Relaxed structures: R-3 ZnTiO3(0001) on I4/mmm Ca2ZnN2(001)

3 cells of ZnTiO3(0001) on 5 of Ca2ZnN2(001), with [1-210] along [1-10]; the film is strained by −0.6% and −4.3% in the plane and +2.3% along its normal. The learned potential PET-MAD placed the film on the substrate, for up to three pairs of terminations. DFT then relaxed up to 6 Å on each side of the interface, with the rest of the substrate held and the rest of the film rigid, and the same atoms of each slab alone.

The interface (40 Ca, 40 N, 72 O, 24 Ti and 44 Zn atoms), relaxed in r2SCAN+rVV10:
220
Lattice="3.5633 3.5633 0 -10.6898 7.1265 0 0 0 56" pbc="T T F"
Ca 0.001 0.002 6.996
Ca -3.562 3.565 6.996
Ca 0.001 3.565 6.996
Ca -7.125 7.128 6.996
Ca -3.562 7.128 6.996
N -1.783 1.784 7.238
N 1.78 1.784 7.238
N -5.347 5.347 7.238
N -1.783 5.347 7.238
N -5.347 8.911 7.238
Zn -1.78 1.784 9.065
Zn 1.783 1.784 9.065
Zn -5.344 5.347 9.065
Zn -1.78 5.347 9.065
Zn -5.344 8.91 9.065
N -1.779 1.78 10.884
N -5.343 5.343 10.884
N -1.779 5.343 10.884
N -8.906 8.906 10.884
N -5.343 8.906 10.884
Ca -3.563 3.562 11.087
Ca 0 3.562 11.087
Ca 3.564 3.562 11.087
Ca -7.126 7.126 11.087
Ca -3.563 7.126 11.087
Ca -1.782 1.782 13.254
Ca 1.782 1.782 13.254
Ca -5.345 5.345 13.254
Ca -1.782 5.345 13.254
Ca -5.345 8.908 13.254
N 0 0 13.466
N -3.563 3.563 13.466
N 0 3.563 13.466
N -7.127 7.127 13.466
N -3.563 7.127 13.466
Zn 0 0 15.292
Zn -3.563 3.563 15.292
Zn 0 3.563 15.292
Zn -7.127 7.127 15.292
Zn -3.563 7.127 15.292
N 0 0 17.119
N -3.563 3.563 17.119
N 0 3.563 17.119
N -7.127 7.127 17.119
N -3.563 7.127 17.119
Ca -1.782 1.782 17.331
Ca 1.782 1.782 17.331
Ca -5.345 5.345 17.331
Ca -1.782 5.345 17.331
Ca -5.345 8.908 17.331
Ca 0 0 19.518
Ca -3.563 3.563 19.518
Ca 0 3.563 19.518
Ca -7.127 7.127 19.518
Ca -3.563 7.127 19.518
N -1.782 1.782 19.731
N 1.782 1.782 19.731
N -5.345 5.345 19.731
N -1.782 5.345 19.731
N -5.345 8.908 19.731
Zn -1.782 1.782 21.557
Zn 1.782 1.782 21.557
Zn -5.345 5.345 21.557
Zn -1.782 5.345 21.557
Zn -5.345 8.908 21.557
N -1.782 1.782 23.384
N 1.782 1.782 23.384
N -5.345 5.345 23.384
N -1.782 5.345 23.384
N -5.345 8.908 23.384
Ca 0 0 23.596
Ca -3.563 3.563 23.596
Ca 0 3.563 23.596
Ca -7.127 7.127 23.596
Ca -3.563 7.127 23.596
Ca -5.339 5.361 25.747
Ca -1.783 1.787 25.811
Ca -1.784 5.365 25.757
Ca -8.895 8.899 25.823
Ca -5.33 8.908 25.779
N -3.553 3.561 25.895
N -7.128 7.137 25.944
N -3.561 7.132 25.885
N 0.002 3.564 26.099
N -10.688 7.126 26.092
Zn -3.528 3.607 27.708
Zn -3.513 7.176 27.684
Zn -7.094 7.163 27.774
Zn -0.066 3.634 27.917
Zn -7.067 10.631 27.915
N -3.501 3.657 29.495
N -3.439 7.2 29.47
N -7.049 7.179 29.573
N -0.034 0.093 29.741
N 0.01 3.632 29.753
Ca -5.216 5.416 29.911
Ca -1.862 5.621 29.922
Ca -1.898 1.906 30.036
Ca -4.98 8.733 30.096
Ca -8.866 8.852 30.067
Zn -6.812 10.278 31.533
Zn -0.417 3.887 31.591
O -4.971 3.502 32.277
O -2.254 4.402 32.339
O -7.197 5.645 32.294
O -4.182 6.553 32.3
O -8.961 7.771 32.342
O -6.195 8.474 32.342
O 2.182 3.181 32.448
O 0.613 5.363 32.359
O -0.277 2.199 32.472
Zn -5.428 5.245 32.966
Ti -7.398 7.319 33.127
Ti -2.63 5.978 33.162
Ti -1.504 1.185 33.398
Ti -3.446 3.21 33.594
Ti -4.667 8.108 33.611
Ti 1.209 2.035 33.763
O -3.78 4.895 34.483
O -5.872 6.881 34.458
O -3.077 7.558 34.526
O -1.18 5.764 34.57
O -8.452 6.084 34.583
O -7.878 8.617 34.61
O -0.017 0.934 34.687
O -2 2.704 34.658
O 0.966 3.639 34.668
Zn -0.768 4.057 35.51
Zn -6.636 9.919 35.511
Zn -5.455 5.252 35.623
Zn -2.695 6.084 36.123
Zn -7.491 7.244 36.149
Zn -1.523 1.319 36.251
O -0.297 2.633 37.075
O 2.519 3.181 37.084
O -5.048 3.821 37.075
O -2.232 4.369 37.084
O 0.291 5.214 37.085
O -6.983 5.556 37.084
O -4.46 6.402 37.085
O -9.211 7.59 37.085
O -6.236 8.572 37.075
Ti 1.258 2.09 37.925
Ti -3.493 3.278 37.925
Ti -4.681 8.029 37.925
Ti -0.757 4.085 38.477
Ti -5.508 5.273 38.477
Ti -6.696 10.024 38.477
O 0.209 0.959 39.32
O -2.02 2.995 39.318
O 0.797 3.539 39.328
O -3.954 4.727 39.328
O -0.978 5.71 39.32
O -8.705 5.915 39.328
O -5.729 6.898 39.32
O -3.208 7.746 39.318
O -7.959 8.934 39.318
Zn -1.535 1.288 40.221
Zn -2.723 6.039 40.221
Zn -7.474 7.227 40.221
Zn 1.242 2.117 40.895
Zn -3.509 3.305 40.895
Zn -4.697 8.056 40.895
O -0.501 2.443 41.798
O 2.474 3.425 41.788
O -5.252 3.63 41.798
O -2.277 4.613 41.788
O 0.539 5.16 41.798
O -7.028 5.801 41.788
O -4.212 6.348 41.798
O -8.962 7.536 41.798
O -6.439 8.381 41.798
Ti -0.722 4.07 42.639
Ti -5.473 5.257 42.639
Ti -6.66 10.008 42.639
Ti -1.549 1.314 43.19
Ti -2.737 6.065 43.19
Ti -7.488 7.253 43.19
O 0.005 0.768 44.041
O -1.77 2.938 44.033
O 0.751 3.787 44.031
O -4 4.974 44.031
O -1.182 5.519 44.041
O -8.751 6.162 44.031
O -5.933 6.707 44.041
O -2.958 7.69 44.033
O -7.709 8.877 44.033
Zn 1.233 2.087 44.942
Zn -3.518 3.275 44.942
Zn -4.705 8.026 44.942
Zn -0.755 4.12 45.592
Zn -5.506 5.308 45.592
Zn -6.694 10.059 45.592
O -0.301 2.427 46.516
O 2.274 3.274 46.525
O -5.052 3.615 46.516
O -2.477 4.462 46.525
O 0.469 5.428 46.496
O -7.228 5.649 46.525
O -4.282 6.616 46.496
O -9.033 7.804 46.496
O -6.24 8.366 46.516
Ti -1.548 1.33 47.405
Ti -2.736 6.081 47.405
Ti -7.487 7.269 47.405
Ti 1.189 2.14 47.876
Ti -3.562 3.327 47.876
Ti -4.75 8.078 47.876
O -0.06 1.1 48.746
O 0.991 3.745 48.74
O -3.76 4.933 48.74
O -1.247 5.851 48.746
O -8.511 6.121 48.74
O -5.998 7.038 48.746
O -2.056 2.751 48.755
O -3.244 7.502 48.755
O -7.994 8.69 48.755
Zn -0.808 4.077 49.043
Zn -5.559 5.265 49.043
Zn -6.747 10.016 49.043

The strained slab of R-3 ZnTiO3(0001) alone (72 O, 24 Ti and 24 Zn atoms), relaxed in r2SCAN+rVV10:
120
Lattice="3.5633 3.5633 0 -10.6898 7.1265 0 0 0 30.24" pbc="T T F"
Zn -0.668 4.075 6.628
Zn -5.419 5.263 6.628
Zn -6.607 10.013 6.628
O -0.228 2.307 6.935
O 2.287 3.222 6.94
O -4.979 3.495 6.935
O -2.464 4.41 6.94
O 0.578 5.401 6.923
O -7.215 5.598 6.939
O -4.173 6.589 6.924
O -8.924 7.777 6.924
O -6.167 8.245 6.935
Ti -1.478 1.265 7.8
Ti -2.665 6.016 7.801
Ti -7.417 7.203 7.8
Ti 1.259 2.076 8.271
Ti -3.491 3.264 8.27
Ti -4.68 8.014 8.27
O 0.012 0.975 9.158
O -1.945 2.725 9.18
O 1.003 3.696 9.151
O -3.748 4.883 9.151
O -1.176 5.726 9.158
O -8.499 6.071 9.151
O -5.927 6.913 9.158
O -3.133 7.476 9.18
O -7.884 8.664 9.18
Zn -0.72 4.037 10.092
Zn -5.471 5.224 10.092
Zn -6.658 9.975 10.092
Zn -1.522 1.319 10.739
Zn -2.71 6.07 10.739
Zn -7.461 7.258 10.739
O -0.293 2.635 11.639
O 2.524 3.183 11.648
O -5.044 3.823 11.639
O -2.227 4.37 11.648
O 0.296 5.216 11.648
O -6.978 5.558 11.648
O -4.455 6.404 11.648
O -9.206 7.591 11.648
O -6.231 8.574 11.639
Ti 1.263 2.092 12.489
Ti -3.488 3.28 12.489
Ti -4.676 8.031 12.489
Ti -0.752 4.087 13.04
Ti -5.504 5.275 13.04
Ti -6.691 10.026 13.04
O 0.214 0.961 13.884
O -2.015 2.997 13.882
O 0.802 3.541 13.892
O -3.949 4.729 13.892
O -0.973 5.712 13.884
O -8.7 5.917 13.892
O -5.725 6.9 13.884
O -3.203 7.748 13.882
O -7.954 8.935 13.882
Zn -1.53 1.29 14.785
Zn -2.718 6.041 14.785
Zn -7.469 7.229 14.785
Zn 1.247 2.119 15.458
Zn -3.504 3.307 15.458
Zn -4.692 8.058 15.458
O -0.496 2.445 16.362
O 2.479 3.427 16.352
O -5.247 3.632 16.362
O -2.272 4.615 16.352
O 0.544 5.162 16.362
O -7.023 5.803 16.352
O -4.207 6.35 16.362
O -8.958 7.538 16.362
O -6.435 8.383 16.362
Ti -0.717 4.072 17.203
Ti -5.468 5.259 17.203
Ti -6.656 10.01 17.203
Ti -1.544 1.316 17.754
Ti -2.732 6.067 17.754
Ti -7.483 7.255 17.754
O 0.01 0.77 18.605
O -1.765 2.94 18.597
O 0.756 3.788 18.595
O -3.995 4.976 18.595
O -1.177 5.521 18.605
O -8.746 6.164 18.595
O -5.928 6.708 18.605
O -2.953 7.691 18.597
O -7.704 8.879 18.597
Zn 1.238 2.089 19.506
Zn -3.513 3.277 19.506
Zn -4.701 8.028 19.506
Zn -0.75 4.122 20.155
Zn -5.501 5.309 20.155
Zn -6.689 10.06 20.155
O -0.296 2.429 21.08
O 2.278 3.276 21.089
O -5.047 3.617 21.08
O -2.473 4.464 21.089
O 0.474 5.43 21.059
O -7.224 5.651 21.089
O -4.277 6.618 21.059
O -9.028 7.806 21.059
O -6.235 8.368 21.08
Ti -1.543 1.332 21.968
Ti -2.731 6.083 21.968
Ti -7.482 7.271 21.968
Ti 1.194 2.142 22.44
Ti -3.557 3.329 22.44
Ti -4.745 8.08 22.44
O -0.055 1.101 23.309
O -2.051 2.753 23.318
O 0.996 3.747 23.304
O -3.755 4.935 23.304
O -1.243 5.853 23.309
O -8.506 6.123 23.304
O -5.994 7.04 23.309
O -3.239 7.504 23.318
O -7.99 8.691 23.318
Zn -0.804 4.079 23.607
Zn -5.555 5.267 23.607
Zn -6.742 10.018 23.607
